Relaxed structures: P42/mnm V8N(100) on Cmce Ba2PdF6(100)

3 cells of V8N(100) on 2 of Ba2PdF6(100), with [010] along [01-1]; the film is strained by +0.1% and −2.0% in the plane and +1.1% along its normal. The learned potential PET-MAD placed the film on the substrate, for up to three pairs of terminations. DFT then relaxed up to 6 Å on each side of the interface, with the rest of the substrate held and the rest of the film rigid, and the same atoms of each slab alone.

The interface (24 Ba, 72 F, 9 N, 12 Pd and 72 V atoms), relaxed in r2SCAN+rVV10:
189
Lattice="6.1398 6.141 0 -6.1398 6.141 0 0 0 51.2" pbc="T T F"
F -1.484 4.646 6.543
F -4.645 7.627 6.539
F 1.495 7.627 6.539
F -1.484 10.786 6.543
Ba 0.006 3.067 7.762
Ba -3.067 6.137 7.761
Ba 3.072 6.137 7.761
Ba 0.006 9.208 7.762
F -1 1 9.108
F -5.137 5.144 9.102
F 1.003 5.144 9.102
F -1 7.141 9.108
F -2.068 4.059 9.171
F -4.054 8.219 9.165
F 2.085 8.219 9.165
F -2.068 10.2 9.171
Pd -3.066 3.067 10.546
Pd -6.138 6.141 10.516
Pd 0.001 6.141 10.516
Pd -3.066 9.209 10.546
F 2.084 2.089 11.931
F -2.084 4.052 11.931
F -5.154 5.159 11.931
F 0.986 5.159 11.931
F -0.986 7.123 11.931
F 5.154 7.123 11.931
F 2.084 8.23 11.931
F -2.084 10.193 11.931
Ba 0 3.071 13.261
Ba -3.07 6.141 13.261
Ba 3.07 6.141 13.261
Ba 0 9.211 13.261
F -1.535 1.568 14.79
F -1.535 4.639 14.79
F 1.535 4.573 14.79
F 4.605 4.639 14.79
F -4.605 7.643 14.79
F 1.535 7.643 14.79
F -1.535 7.709 14.79
F 1.535 10.714 14.79
Ba 0 0 16.319
Ba -3.07 3.07 16.319
Ba 3.07 3.07 16.319
Ba 0 6.141 16.319
F 0.986 2.089 17.649
F -0.986 4.052 17.649
F -4.056 5.159 17.649
F 2.084 5.159 17.649
F -2.084 7.123 17.649
F 4.056 7.123 17.649
F 0.986 8.23 17.649
F -0.986 10.193 17.649
Pd 0 3.071 19.053
Pd -3.07 6.141 19.053
Pd 3.07 6.141 19.053
Pd 0 9.211 19.053
F 0.986 2.089 20.456
F -0.986 4.052 20.456
F -4.056 5.159 20.456
F 2.084 5.159 20.456
F -2.084 7.123 20.456
F 4.056 7.123 20.456
F 0.986 8.23 20.456
F -0.986 10.193 20.456
Ba 0 0 21.786
Ba -3.07 3.07 21.786
Ba 3.07 3.07 21.786
Ba 0 6.141 21.786
F -1.535 1.568 23.315
F -1.535 4.639 23.315
F 1.535 4.573 23.315
F 4.605 4.639 23.315
F -4.605 7.643 23.315
F 1.535 7.643 23.315
F -1.535 7.709 23.315
F 1.535 10.714 23.315
Ba 0 3.071 24.844
Ba -3.07 6.141 24.844
Ba 3.07 6.141 24.844
Ba 0 9.211 24.844
F 2.078 8.225 26.145
F 0.952 11.323 26.139
F 4.009 4.024 26.184
F -2.047 4.079 26.152
F 1.013 5.135 26.225
F -1 7.14 26.174
F 5.076 7.189 26.284
F -4.129 8.143 26.286
Pd -3.094 3.117 27.541
Pd -6.127 6.145 27.628
Pd -0.028 6.148 27.617
Pd 3.008 3.085 27.66
F -2.073 4.203 28.934
F 1.915 8.268 28.919
F -5.05 5.106 29.043
F 3.98 4.202 29.095
F -1.062 7.142 29.104
F -0.901 0.92 29.231
F 0.924 5.199 29.173
F 2.069 2.138 29.258
Ba 2.988 6.298 30.112
Ba -0.104 9.268 30.055
Ba -0.101 3.13 30.168
Ba -3.09 6.148 30.184
F -2.585 2.591 31.112
F -0.263 11.439 31.797
F -0.184 7.421 32.144
F -2.214 9.378 32.083
V 3.29 8.848 32.972
V 5.3 6.681 33.193
V 1.167 10.828 33.208
V 2.412 3.884 33.492
V 0.404 5.899 33.494
V -1.692 7.917 33.515
V -1.221 10.476 33.514
V 0.953 8.485 33.563
V 2.938 6.423 33.709
V -0.108 3.369 33.781
V -2.23 5.382 33.789
V -4.259 7.409 33.78
N 0.074 1.536 34.519
N -1.964 3.556 34.468
N -4.012 5.619 34.55
V -1.64 1.884 35.519
V -3.656 3.89 35.524
V -5.745 5.937 35.527
V 3.967 5.383 35.601
V 1.929 7.468 35.601
V -2.655 9.021 35.65
V -0.147 9.481 35.56
V 1.453 4.944 35.675
V -0.587 6.974 35.655
V 1.044 2.473 35.944
V -0.993 4.546 35.917
V -3.056 6.583 35.957
V -0.994 10.668 37.55
V 3.108 6.585 37.566
V 1.051 8.632 37.55
V -0.599 0.828 37.803
V -2.649 2.881 37.791
V -4.702 4.926 37.804
V -0.152 3.345 37.906
V 2.474 3.912 37.926
V -2.193 5.377 37.913
V 0.433 5.961 37.929
V -4.241 7.436 37.93
V -1.618 8.001 37.924
N 2.146 5.627 38.924
N 0.099 7.674 38.924
N -1.947 9.721 38.924
V -1.709 1.768 39.93
V -3.756 3.815 39.93
V 3.868 5.299 39.921
V -5.802 5.862 39.93
V 1.821 7.346 39.921
V -0.225 9.393 39.921
V 0.796 2.233 40.044
V -1.25 4.28 40.044
V -3.297 6.327 40.044
V 1.178 4.662 40.266
V -0.869 6.709 40.266
V -2.915 8.756 40.266
V 5.316 6.749 41.947
V 3.27 8.796 41.947
V 1.223 10.843 41.947
V 2.841 6.319 42.148
V 0.794 8.367 42.148
V -1.253 10.414 42.148
V 2.361 3.794 42.239
V 0.315 5.841 42.239
V -1.732 7.888 42.239
V -0.219 3.256 42.317
V -2.265 5.303 42.317
V -4.312 7.35 42.317
N 0.145 1.573 43.41
N -1.902 3.62 43.41
N -3.949 5.667 43.41
V -1.736 1.74 44.041
V -3.783 3.787 44.041
V -5.83 5.834 44.041
V 3.906 5.337 44.193
V 1.859 7.384 44.193
V -0.187 9.431 44.193
V 1.407 4.883 44.276
V -0.64 6.93 44.276
V -2.687 8.977 44.276
V 1.137 2.566 44.687
V -0.909 4.613 44.687
V -2.956 6.66 44.687

The strained slab of P42/mnm V8N(100) alone (9 N and 72 V atoms), relaxed in r2SCAN+rVV10:
81
Lattice="6.1398 6.141 0 -6.1398 6.141 0 0 0 25.6" pbc="T T F"
V 5.247 6.675 7.013
V 3.201 8.722 7.013
V 1.154 10.769 7.013
V 2.461 3.887 7.47
V 0.414 5.934 7.47
V 2.888 6.363 7.457
V -1.632 7.981 7.47
V 0.842 8.409 7.457
V -1.205 10.457 7.457
V -0.078 3.394 7.637
V -2.125 5.441 7.637
V -4.171 7.488 7.637
N 0.085 1.511 8.301
N -1.962 3.558 8.301
N -4.008 5.605 8.301
V -1.623 1.85 9.38
V -3.67 3.897 9.38
V -5.716 5.944 9.38
V 3.984 5.411 9.485
V 1.938 7.458 9.485
V -0.109 9.505 9.485
V 1.471 4.944 9.578
V -0.576 6.991 9.578
V -2.622 9.038 9.578
V 1.035 2.461 9.767
V -1.012 4.508 9.767
V -3.058 6.555 9.767
V 3.117 6.589 11.448
V 1.071 8.636 11.448
V -0.976 10.683 11.448
V -0.586 0.838 11.664
V -2.633 2.885 11.664
V -4.679 4.932 11.664
V -0.136 3.338 11.772
V 2.482 3.909 11.811
V -2.183 5.385 11.773
V 0.435 5.956 11.811
V -4.229 7.432 11.772
V -1.612 8.003 11.811
N 2.156 5.628 12.805
N 0.109 7.675 12.805
N -1.937 9.722 12.805
V -1.699 1.769 13.81
V -3.746 3.816 13.81
V 3.878 5.3 13.801
V -5.792 5.863 13.81
V 1.831 7.347 13.801
V -0.215 9.394 13.801
V 0.806 2.235 13.925
V -1.24 4.282 13.925
V -3.287 6.329 13.925
V 1.188 4.663 14.146
V -0.859 6.71 14.146
V -2.905 8.757 14.146
V 5.326 6.75 15.827
V 3.28 8.797 15.827
V 1.233 10.844 15.827
V 2.851 6.321 16.028
V 0.804 8.368 16.028
V -1.243 10.415 16.028
V 2.372 3.796 16.119
V 0.325 5.843 16.119
V -1.722 7.89 16.119
V -0.209 3.258 16.197
V -2.255 5.305 16.197
V -4.302 7.352 16.197
N 0.155 1.575 17.291
N -1.892 3.622 17.291
N -3.939 5.669 17.291
V -1.726 1.741 17.922
V -3.773 3.788 17.922
V -5.819 5.835 17.922
V 3.916 5.338 18.073
V 1.869 7.385 18.073
V -0.177 9.432 18.073
V 1.417 4.885 18.157
V -0.63 6.931 18.157
V -2.676 8.979 18.157
V 1.147 2.568 18.567
V -0.899 4.615 18.567
V -2.946 6.662 18.567

The interface (24 Ba, 72 F, 9 N, 12 Pd and 72 V atoms), relaxed in r2SCAN+rVV10:
189
Lattice="6.1398 6.141 0 -6.1398 6.141 0 0 0 53.76" pbc="T T F"
F -1.484 4.646 7.419
F -4.645 7.627 7.415
F 1.495 7.627 7.415
F -1.484 10.786 7.419
Ba 0.006 3.067 8.638
Ba -3.067 6.137 8.637
Ba 3.072 6.137 8.637
Ba 0.006 9.208 8.638
F -1 1 9.984
F -2.068 4.059 10.048
F -5.137 5.144 9.978
F 1.003 5.144 9.978
F -1 7.141 9.984
F -4.054 8.219 10.041
F 2.085 8.219 10.041
F -2.068 10.2 10.048
Pd -3.066 3.067 11.422
Pd -6.138 6.141 11.393
Pd 0.001 6.141 11.393
Pd -3.066 9.209 11.422
F 2.084 2.089 12.807
F -2.084 4.052 12.807
F -5.154 5.159 12.807
F 0.986 5.159 12.807
F -0.986 7.123 12.807
F 5.154 7.123 12.807
F 2.084 8.23 12.807
F -2.084 10.193 12.807
Ba 0 3.071 14.137
Ba -3.07 6.141 14.137
Ba 3.07 6.141 14.137
Ba 0 9.211 14.137
F -1.535 1.568 15.666
F -1.535 4.639 15.666
F 1.535 4.573 15.666
F 4.605 4.639 15.666
F -4.605 7.643 15.666
F 1.535 7.643 15.666
F -1.535 7.709 15.666
F 1.535 10.714 15.666
Ba 0 0 17.195
Ba -3.07 3.07 17.195
Ba 3.07 3.07 17.195
Ba 0 6.141 17.195
F 0.986 2.089 18.525
F -0.986 4.052 18.525
F -4.056 5.159 18.525
F 2.084 5.159 18.525
F -2.084 7.123 18.525
F 4.056 7.123 18.525
F 0.986 8.23 18.525
F -0.986 10.193 18.525
Pd 0 3.071 19.929
Pd -3.07 6.141 19.929
Pd 3.07 6.141 19.929
Pd 0 9.211 19.929
F 0.986 2.089 21.332
F -0.986 4.052 21.332
F -4.056 5.159 21.332
F 2.084 5.159 21.332
F -2.084 7.123 21.332
F 4.056 7.123 21.332
F 0.986 8.23 21.332
F -0.986 10.193 21.332
Ba 0 0 22.662
Ba -3.07 3.07 22.662
Ba 3.07 3.07 22.662
Ba 0 6.141 22.662
F -1.535 1.568 24.191
F -1.535 4.639 24.191
F 1.535 4.573 24.191
F 4.605 4.639 24.191
F -4.605 7.643 24.191
F 1.535 7.643 24.191
F -1.535 7.709 24.191
F 1.535 10.714 24.191
Ba 0 3.071 25.721
Ba -3.07 6.141 25.721
Ba 3.07 6.141 25.721
Ba 0 9.211 25.721
F -0.734 6.863 26.86
F 0.711 11.569 26.868
F -2.141 4.069 27.047
F -4.024 8.188 27.088
F 2 8.218 27.134
F -2.027 10.181 27.109
F 1.265 4.884 27.175
F 4.868 7.412 27.186
Pd 0.158 5.972 28.446
Pd 2.996 3.146 28.5
Pd 5.958 6.312 28.453
Pd 3.123 9.154 28.496
F -1.029 7.109 29.646
F 0.971 11.278 29.646
F 1.932 2.247 29.949
F -1.942 3.957 29.913
F 3.873 4.192 29.982
F 2.256 8.157 30.027
F 1.043 5.11 30.123
F 5.078 7.201 30.113
Ba -3.107 6.149 30.602
Ba -0.032 9.189 30.562
Ba -0.027 3.104 31.367
Ba 3.05 6.158 31.399
F -0.789 11.181 32.207
F -1.287 5.236 32.341
F -4.922 7.108 32.315
F 0.793 7.294 32.298
V -4.261 6.406 33.942
V 0.119 7.971 33.93
V -0.337 10.449 33.872
V -1.955 5.939 33.975
V -2.223 8.581 34.139
V 2.057 10.056 34.209
V 4.194 5.951 35.548
V 0.093 1.895 35.567
V 2.139 3.964 35.579
V -0.331 4.344 35.845
V 1.725 6.409 35.81
V 3.754 8.462 35.84
V -2.857 4.854 36.008
V -0.781 6.851 35.989
V 1.244 8.919 36.024
V -3.34 7.386 36.078
V -1.289 9.419 36.128
V 0.718 11.513 36.064
N 0.982 1.022 36.988
N 3.036 3.063 36.996
N 5.072 5.119 36.998
V 1.284 2.76 37.937
V 3.332 4.808 37.945
V 5.376 6.86 37.946
V -1.281 3.276 37.971
V 0.775 5.319 37.965
V 2.82 7.367 37.967
V -1.734 5.771 38.118
V 0.322 7.818 38.123
V 2.349 9.876 38.126
V -4.206 6.202 38.351
V -2.154 8.233 38.36
V -0.112 10.289 38.356
V -0.091 4.138 39.989
V 1.955 6.185 39.989
V 4.002 8.232 39.989
V 0.292 1.713 40.244
V 2.339 3.76 40.244
V 4.385 5.807 40.244
V -2.771 4.764 40.361
V -0.725 6.811 40.361
V -3.335 7.375 40.354
V 1.322 8.858 40.361
V -1.289 9.422 40.354
V 0.758 11.469 40.354
N -1.051 5.091 41.357
N 0.995 7.138 41.357
N 3.042 9.185 41.357
V 1.258 2.786 42.346
V -1.367 3.361 42.326
V 3.305 4.833 42.346
V 0.68 5.408 42.326
V 5.352 6.88 42.346
V 2.726 7.455 42.326
V -4.418 6.412 42.487
V -2.371 8.459 42.487
V -0.325 10.506 42.487
V -1.993 6.034 42.743
V 0.054 8.081 42.743
V 2.1 10.128 42.743
V 0.099 1.896 44.337
V 2.145 3.943 44.337
V 4.192 5.99 44.337
V -0.32 4.362 44.507
V 1.727 6.409 44.507
V 3.773 8.456 44.507
V -2.842 4.838 44.73
V -0.796 6.885 44.73
V -3.462 7.504 44.727
V 1.251 8.932 44.73
V -1.415 9.551 44.727
V 0.631 11.598 44.727
N -5.057 7.051 45.841
N -3.011 9.098 45.841
N -0.964 11.145 45.841
V 1.218 2.822 46.377
V -1.325 3.319 46.416
V 3.265 4.869 46.377
V 0.722 5.366 46.416
V 5.312 6.916 46.377
V 2.769 7.413 46.416

The strained slab of P42/mnm V8N(100) alone (9 N and 72 V atoms), relaxed in r2SCAN+rVV10:
81
Lattice="6.1398 6.141 0 -6.1398 6.141 0 0 0 25.6" pbc="T T F"
V -4.545 6.128 6.561
V -2.498 8.175 6.561
V -0.454 10.222 6.563
V -3.97 4.096 6.655
V -1.922 6.142 6.656
V 0.125 8.188 6.656
V 0.129 1.958 8.095
V 2.175 4.005 8.095
V 4.222 6.052 8.095
V -2.345 2.348 8.411
V -0.298 4.395 8.412
V 1.748 6.443 8.412
V -2.824 4.889 8.608
V -0.777 6.936 8.608
V 1.27 8.983 8.607
V -3.356 7.412 8.682
V -1.309 9.459 8.683
V 0.737 11.506 8.683
N 0.953 1.052 9.537
N 3 3.099 9.537
N 5.046 5.146 9.537
V 1.274 2.799 10.502
V -1.284 3.297 10.537
V 3.321 4.846 10.502
V 0.762 5.344 10.537
V 5.368 6.893 10.502
V 2.809 7.391 10.537
V -1.748 5.805 10.695
V 0.298 7.852 10.695
V 2.345 9.899 10.695
V -4.218 6.244 10.919
V -2.172 8.291 10.92
V -0.125 10.338 10.92
V -0.111 4.168 12.553
V 1.936 6.215 12.553
V 3.983 8.262 12.553
V 0.273 1.742 12.808
V 2.319 3.789 12.808
V 4.366 5.836 12.808
V -2.791 4.793 12.925
V -0.744 6.84 12.925
V -3.355 7.405 12.918
V 1.303 8.887 12.925
V -1.308 9.452 12.918
V 0.739 11.499 12.918
N -1.07 5.12 13.921
N 0.976 7.167 13.921
N 3.023 9.214 13.921
V 1.239 2.815 14.91
V -1.386 3.39 14.89
V 3.286 4.862 14.91
V 0.661 5.437 14.89
V 5.332 6.909 14.91
V 2.707 7.484 14.89
V -4.437 6.442 15.051
V -2.391 8.489 15.051
V -0.344 10.536 15.051
V -2.012 6.064 15.307
V 0.034 8.11 15.307
V 2.081 10.157 15.307
V 0.079 1.926 16.901
V 2.126 3.973 16.901
V 4.172 6.02 16.901
V -0.339 4.392 17.071
V 1.707 6.439 17.071
V 3.754 8.486 17.071
V -2.861 4.867 17.294
V -0.815 6.914 17.294
V -3.481 7.534 17.291
V 1.232 8.961 17.294
V -1.435 9.581 17.291
V 0.612 11.628 17.291
N -5.077 7.08 18.405
N -3.03 9.127 18.405
N -0.983 11.175 18.405
V 1.199 2.852 18.941
V 3.246 4.899 18.941
V 5.292 6.946 18.941
V -1.344 3.349 18.98
V 0.703 5.395 18.98
V 2.749 7.442 18.98

The interface (24 Ba, 72 F, 9 N, 12 Pd and 72 V atoms), relaxed in r2SCAN+rVV10:
189
Lattice="6.1398 6.141 0 -6.1398 6.141 0 0 0 53.76" pbc="T T F"
F -1.484 4.646 7.308
F -4.645 7.627 7.303
F 1.495 7.627 7.303
F -1.484 10.786 7.308
Ba 0.006 3.067 8.527
Ba -3.067 6.137 8.526
Ba 3.072 6.137 8.526
Ba 0.006 9.208 8.527
F -1 1 9.872
F -2.068 4.059 9.936
F -5.137 5.144 9.867
F 1.003 5.144 9.867
F -1 7.141 9.872
F -4.054 8.219 9.93
F 2.085 8.219 9.93
F -2.068 10.2 9.936
Pd -3.066 3.067 11.31
Pd -6.138 6.141 11.281
Pd 0.001 6.141 11.281
Pd -3.066 9.209 11.31
F 2.084 2.089 12.696
F -2.084 4.052 12.696
F -5.154 5.159 12.696
F 0.986 5.159 12.696
F -0.986 7.123 12.696
F 5.154 7.123 12.696
F 2.084 8.23 12.696
F -2.084 10.193 12.696
Ba 0 3.071 14.025
Ba -3.07 6.141 14.025
Ba 3.07 6.141 14.025
Ba 0 9.211 14.025
F -1.535 1.568 15.555
F -1.535 4.639 15.555
F 1.535 4.573 15.555
F 4.605 4.639 15.555
F -4.605 7.643 15.555
F 1.535 7.643 15.555
F -1.535 7.709 15.555
F 1.535 10.714 15.555
Ba 0 0 17.084
Ba -3.07 3.07 17.084
Ba 3.07 3.07 17.084
Ba 0 6.141 17.084
F 0.986 2.089 18.414
F -0.986 4.052 18.414
F -4.056 5.159 18.414
F 2.084 5.159 18.414
F -2.084 7.123 18.414
F 4.056 7.123 18.414
F 0.986 8.23 18.414
F -0.986 10.193 18.414
Pd 0 3.071 19.817
Pd -3.07 6.141 19.817
Pd 3.07 6.141 19.817
Pd 0 9.211 19.817
F 0.986 2.089 21.221
F -0.986 4.052 21.221
F -4.056 5.159 21.221
F 2.084 5.159 21.221
F -2.084 7.123 21.221
F 4.056 7.123 21.221
F 0.986 8.23 21.221
F -0.986 10.193 21.221
Ba 0 0 22.55
Ba -3.07 3.07 22.55
Ba 3.07 3.07 22.55
Ba 0 6.141 22.55
F -1.535 1.568 24.08
F -1.535 4.639 24.08
F 1.535 4.573 24.08
F 4.605 4.639 24.08
F -4.605 7.643 24.08
F 1.535 7.643 24.08
F -1.535 7.709 24.08
F 1.535 10.714 24.08
Ba 0 3.071 25.609
Ba -3.07 6.141 25.609
Ba 3.07 6.141 25.609
Ba 0 9.211 25.609
F -5.322 5.323 26.85
F -0.775 6.909 26.804
F -2.11 4.072 26.952
F -4.037 8.193 26.987
F 2.037 8.223 26.982
F -2.049 10.183 26.983
F 1.23 4.915 27.052
F 4.955 7.325 27.06
Pd 0.149 5.99 28.348
Pd 3.039 3.107 28.397
Pd 6.021 6.254 28.387
Pd 3.15 9.123 28.366
F -0.998 7.12 29.596
F 0.998 11.272 29.676
F -1.92 3.881 29.816
F 2.047 2.169 29.892
F 3.967 4.114 29.888
F 2.276 8.081 29.852
F 1.087 5.063 29.961
F 5.107 7.165 30.036
Ba -3.022 6.067 30.617
Ba 0.057 9.148 30.606
Ba 0.047 3.052 31.199
Ba 3.09 6.096 31.236
F -1.099 5.193 32.183
F 0.923 7.226 32.18
F -4.926 7.048 32.326
F -0.9 11.058 32.318
V -4.242 6.3 33.911
V -0.167 10.369 33.908
V -1.659 5.69 33.983
V 0.439 7.79 33.98
V -2.211 8.341 34.146
V 2.398 9.872 34.139
N -1.831 3.857 34.663
N 0.205 5.925 34.684
N 2.274 7.961 34.659
V 0.414 1.636 35.785
V 2.42 3.711 35.791
V -0.243 4.329 35.759
V 4.491 5.715 35.773
V 1.802 6.373 35.756
V 3.88 8.392 35.768
V -3.234 7.313 35.987
V -1.181 9.366 35.986
V 0.835 11.436 35.976
V -2.837 4.862 36.167
V -0.791 6.923 36.169
V 1.27 8.969 36.166
V 1.24 2.838 37.757
V 3.292 4.89 37.755
V 5.329 6.939 37.758
V -1.191 3.231 38.031
V 0.855 5.275 38.027
V 2.898 7.322 38.03
V -1.644 5.729 38.152
V -4.272 6.311 38.187
V 0.406 7.779 38.151
V -2.217 8.352 38.197
V 2.443 9.831 38.157
V -0.176 10.406 38.187
N -3.955 8.04 39.147
N -1.909 10.087 39.147
N 0.136 12.136 39.145
V 0.464 1.569 40.136
V 2.511 3.616 40.136
V -0.099 4.179 40.145
V 4.557 5.663 40.136
V 1.948 6.226 40.145
V 3.994 8.273 40.145
V -2.613 4.659 40.257
V -0.567 6.706 40.257
V 1.48 8.753 40.257
V -5.042 5.043 40.512
V -2.996 7.09 40.512
V -0.949 9.137 40.512
V -0.967 3.005 42.138
V 1.079 5.052 42.138
V 3.126 7.099 42.138
V 1.505 2.58 42.359
V 3.551 4.627 42.359
V 5.598 6.674 42.359
V -1.593 5.675 42.521
V -4.157 6.199 42.532
V 0.453 7.722 42.521
V -2.11 8.246 42.532
V 2.5 9.769 42.521
V -0.064 10.293 42.532
N -1.943 3.98 43.512
N 0.103 6.027 43.512
N 2.15 8.074 43.512
V 0.398 1.637 44.428
V 2.445 3.684 44.428
V -0.107 4.189 44.423
V 4.491 5.731 44.428
V 1.939 6.236 44.423
V 3.986 8.283 44.423
V -3.187 7.268 44.62
V -1.141 9.315 44.62
V 0.906 11.362 44.62
V -2.791 4.828 44.978
V -0.745 6.875 44.978
V 1.302 8.922 44.978
V 1.362 2.713 46.358
V -1.054 3.084 46.433
V 3.409 4.76 46.358
V 0.993 5.131 46.433
V 5.455 6.807 46.358
V 3.04 7.178 46.433

The strained slab of P42/mnm V8N(100) alone (9 N and 72 V atoms), relaxed in r2SCAN+rVV10:
81
Lattice="6.1398 6.141 0 -6.1398 6.141 0 0 0 25.6" pbc="T T F"
V -1.679 5.764 6.648
V -4.2 6.238 6.645
V 0.367 7.811 6.647
V -2.153 8.285 6.645
V 2.414 9.858 6.648
V -0.107 10.332 6.645
N -1.812 3.85 7.199
N 0.235 5.897 7.199
N 2.282 7.944 7.199
V 0.375 1.663 8.303
V 2.422 3.71 8.303
V -0.204 4.29 8.3
V 4.469 5.757 8.303
V 1.843 6.337 8.3
V 3.89 8.384 8.3
V -3.218 7.305 8.542
V -1.172 9.352 8.542
V 0.875 11.399 8.542
V -2.807 4.847 8.701
V -0.76 6.894 8.701
V 1.287 8.941 8.701
V 1.273 2.812 10.292
V 3.319 4.859 10.292
V 5.366 6.906 10.292
V -1.162 3.2 10.561
V 0.885 5.247 10.561
V 2.932 7.294 10.561
V -1.613 5.703 10.704
V -4.236 6.279 10.744
V 0.433 7.75 10.704
V -2.19 8.326 10.744
V 2.48 9.797 10.704
V -0.143 10.373 10.744
N -3.93 8.017 11.689
N -1.883 10.064 11.689
N 0.163 12.111 11.689
V 0.492 1.544 12.676
V 2.538 3.591 12.676
V -0.071 4.153 12.685
V 4.585 5.638 12.676
V 1.975 6.2 12.685
V 4.022 8.247 12.685
V -2.586 4.634 12.797
V -0.539 6.681 12.797
V 1.508 8.728 12.797
V -5.015 5.018 13.052
V -2.968 7.065 13.052
V -0.921 9.112 13.052
V -0.94 2.979 14.678
V 1.107 5.026 14.678
V 3.154 7.073 14.678
V 1.532 2.555 14.9
V 3.579 4.602 14.9
V 5.625 6.649 14.9
V -1.566 5.649 15.062
V -4.129 6.173 15.072
V 0.481 7.696 15.062
V -2.083 8.22 15.072
V 2.528 9.743 15.062
V -0.036 10.267 15.072
N -1.916 3.954 16.052
N 0.131 6.001 16.052
N 2.178 8.048 16.052
V 0.426 1.611 16.969
V 2.472 3.658 16.969
V -0.08 4.163 16.963
V 4.519 5.705 16.969
V 1.967 6.21 16.963
V 4.014 8.257 16.963
V -3.159 7.242 17.16
V -1.113 9.289 17.16
V 0.934 11.336 17.16
V -2.764 4.802 17.519
V -0.717 6.849 17.519
V 1.33 8.896 17.519
V 1.39 2.688 18.899
V 3.436 4.735 18.899
V 5.483 6.782 18.899
V -1.026 3.058 18.973
V 1.021 5.105 18.973
V 3.067 7.152 18.973
